Orthorhombic Zr2VGaN from first principles

This crystal was built from Zr3GaN (Cmcm; itself a constructed crystal) by replacing 33.3% of the Zr by V in an ordered pattern.

Method
Structure relaxed by r2SCAN in a DFT program. Relaxed separately: PBEsol and the machine-learned potential PET-OMat-S.

Computing times, on virtual CPUs of a shared AMD EPYC server
Method | k-points | One run
r2SCAN | 10×10×4 | 2.3 min on 1 CPU
PBEsol | 10×10×4 | 93 s on 1 CPU
PET-OMat-S | n/a | under 1 s on 1 CPU
PBEsol+DMFT (w2dynamics) | 12×12×4 | not given
One run is the wall time to compute the 10-atom cell from scratch, at fixed geometry with those k-points, plus any analysis of its bands, orbitals and charges, which differs between methods. DMFT's k-points and times are for primitive cells, which can have fewer atoms, and one run covers its bands and all the iterations of its loop.

The density of states is a broadened average over interpolated bands, and can be 20% or more from the value at the Fermi level itself.

Structure
{"space_group": "Cmc21 (No. 36)", "abc_angstrom": [3.256, 10.733, 8.76], "angles": [90, 90, 90], "sites": [["N", "4a", 0, 0.0076, 0.0076], ["Ga", "4a", 0, 0.2409, 0.2412], ["Zr", "4a", 0, 0.0488, 0.7543], ["Zr", "4a", 0, 0.631, 0.4604], ["V", "4a", 0, 0.6227, 0.0365]]}

Properties
Formation energy (eV/atom): r2SCAN gives −0.960, PBEsol gives −0.962, PET-OMat-S gives −0.898
Volume per atom (Å³): r2SCAN gives 15.31, PBEsol gives 14.96, PET-OMat-S gives 15.44
Bulk modulus (GPa): PBEsol gives 160, PET-OMat-S gives 143
Density of states within 0.4 eV of E_F (states/eV per atom): r2SCAN gives 0.56, PBEsol gives 0.59
Shear modulus (GPa): PBEsol gives 94, PET-OMat-S gives 83
Debye temperature from elasticity (K): PBEsol gives 490, PET-OMat-S gives 463

It has no band gap in r2SCAN, and the states at the Fermi level are mainly V d and Zr d. Dynamical mean-field theory (PBEsol+DMFT in w2dynamics; U = 5.8 eV and J = 0.64 eV on V d; a static U of 6 eV on N p) describes the paramagnet at 600 K. Such results depend on U and J, and some true Mott insulators stay metals. The paramagnet is a Fermi liquid. It has a mass enhancement of 1.4 and no large unscreened d moment.

Stability
At 0 K, r2SCAN finds no imaginary vibration at the zone centre. Its r2SCAN energy of mixing from Zr3GaN and V3GaN in the Cmcm structure is +95 meV/atom.